Relaxed structures from a DFT study of Al on Hf's site next to interstitial H in HfO2 (Pca21)

They can include metastable forms and reference structures, such as a clean host or a free molecule. Learned potentials proposed many of the starting structures, and made any amorphous part.

A periodic cell (AlHHf47O96, charge -2), relaxed in r2SCAN:
145
Lattice="-5.2462 -10.0603 5.0588 -5.2462 5.0301 -10.1176 5.2462 -5.0301 -10.1176" pbc="T T T"
Hf -0.131 -1.166 -17.673
O -1.438 -4.841 -16.405
O -1.428 0.213 -16.42
O -0.687 -2.149 -15.866
Hf -2.448 -1.175 -15.18
Hf -5.014 -8.868 -15.107
Hf -2.425 -6.253 -15.131
Hf 0.172 -3.871 -15.117
O -3.802 -5.232 -13.899
O -1.148 -5 -13.869
O -3.819 -0.195 -13.901
O -1.222 0.186 -13.892
O -4.543 -2.87 -13.353
O -1.905 -2.213 -13.389
O -4.505 -7.886 -13.283
O -1.9 -7.439 -13.275
O 0.695 -2.837 -13.316
Hf -5.41 -6.207 -12.644
Hf -2.774 -3.875 -12.635
Hf 2.502 -3.829 -12.624
Hf -0.168 -1.168 -12.637
Hf -2.789 1.187 -12.626
Al -2.98 -8.804 -12.463
Hf -0.221 -6.444 -12.55
O -1.546 -9.847 -11.517
O -4.069 -10.176 -11.371
O 1.229 -5.277 -11.406
O -4.048 -5.213 -11.384
O -1.423 -4.868 -11.378
O -4.03 -0.196 -11.375
O -1.413 0.177 -11.362
O 3.868 -4.816 -11.344
O -5.952 -2.155 -10.851
O -3.332 -7.884 -10.828
O -5.955 -7.173 -10.823
O -3.318 -2.867 -10.841
O 1.923 -2.875 -10.791
O -0.706 -2.191 -10.84
O -3.314 2.181 -10.83
O -0.707 -7.117 -10.629
Hf -2.482 -11.18 -10.171
Hf 0.165 -8.904 -10.202
Hf -5.102 -8.869 -10.103
Hf -2.496 -6.209 -10.094
Hf 2.83 -6.178 -10.089
Hf 0.173 -3.896 -10.15
Hf -5.096 -3.845 -10.136
Hf -2.448 -1.178 -10.107
Hf -5.062 1.185 -10.116
O -1.235 -9.843 -8.911
O -3.875 -5.224 -8.863
O 1.416 -5.218 -8.855
O -6.473 -4.83 -8.883
O -1.21 -4.836 -8.859
O -3.851 -10.249 -8.848
O 4.071 -4.845 -8.822
O -3.828 -0.183 -8.84
O -6.462 0.203 -8.848
O -1.2 0.181 -8.827
O -4.553 -2.849 -8.357
O -1.922 -12.199 -8.307
O -4.55 -7.894 -8.295
O 0.682 -7.91 -8.275
O -7.166 -7.206 -8.338
O 0.687 -2.87 -8.292
O -7.177 -2.164 -8.321
O -1.911 -2.181 -8.335
O -4.536 2.194 -8.319
O -1.972 -7.16 -8.23
O 3.324 -7.176 -8.246
Hf -0.171 -11.21 -7.607
Hf -2.8 -8.886 -7.585
Hf 2.441 -8.887 -7.588
Hf -5.444 -6.204 -7.598
Hf -0.174 -6.22 -7.594
Hf -2.777 -3.875 -7.645
Hf 2.441 -3.853 -7.583
Hf -8.041 -3.84 -7.593
Hf -5.423 -1.168 -7.588
Hf -0.196 -1.192 -7.549
Hf -2.794 1.164 -7.548
O -6.662 -4.846 -6.383
O -4.033 -10.255 -6.311
O 1.213 -10.262 -6.31
O -1.406 -9.866 -6.344
O -4.02 -5.258 -6.335
O -9.261 -5.215 -6.269
O 1.21 -5.23 -6.323
O -1.408 -4.84 -6.334
O -4.089 -0.191 -6.302
O -1.463 0.165 -6.275
O -3.291 -2.862 -5.962
O -5.992 -2.209 -5.853
O 1.923 -7.894 -5.763
O -5.956 -7.232 -5.822
O -0.694 -7.194 -5.752
O -8.573 -2.851 -5.785
O 1.914 -2.852 -5.786
O -3.368 2.217 -5.806
O -0.687 -12.221 -5.747
O -3.312 -7.907 -5.744
O -0.717 -2.177 -5.73
Hf -2.444 -11.232 -5.052
Hf 0.183 -8.887 -5.057
Hf -5.036 -3.854 -5.134
Hf 0.166 -3.862 -5.054
Hf -5.08 -8.877 -5.043
Hf -7.679 -6.153 -5.002
Hf -2.447 -6.187 -5.05
Hf -2.549 -1.275 -4.939
O -6.26 -4.977 -3.956
O -3.828 -10.255 -3.775
O -1.202 -9.873 -3.806
O -3.782 -5.122 -3.775
O -1.188 -4.848 -3.809
O -3.708 0.01 -3.836
O -8.949 -5.109 -3.706
O -4.25 -2.47 -3.734
O -1.16 0.171 -3.749
O -4.537 -7.86 -3.254
O -1.914 -12.235 -3.239
O -7.153 -7.236 -3.242
O -1.924 -7.194 -3.235
O 0.721 -2.863 -3.237
O -1.857 -2.18 -3.145
Hf -2.81 -8.874 -2.524
Hf -5.434 -6.162 -2.539
Hf -0.169 -6.185 -2.542
Hf -2.886 -3.803 -2.453
Hf -0.13 -1.162 -2.493
H -4.938 -3.469 -2.004
O -1.425 -9.864 -1.284
O -1.405 -4.806 -1.284
O -4.063 -10.25 -1.25
O -3.978 -5.358 -1.225
O -3.318 -7.934 -0.682
O -5.976 -7.181 -0.703
O -0.669 -2.14 -0.661
O -3.253 -2.888 -0.591
Hf -2.47 -11.215 -0.01
Hf -5.117 -8.884 0.013
Hf -2.452 -6.205 -0.01
O -3.824 -10.252 1.289
O -3.852 -5.223 1.266
O -4.561 -7.886 1.823
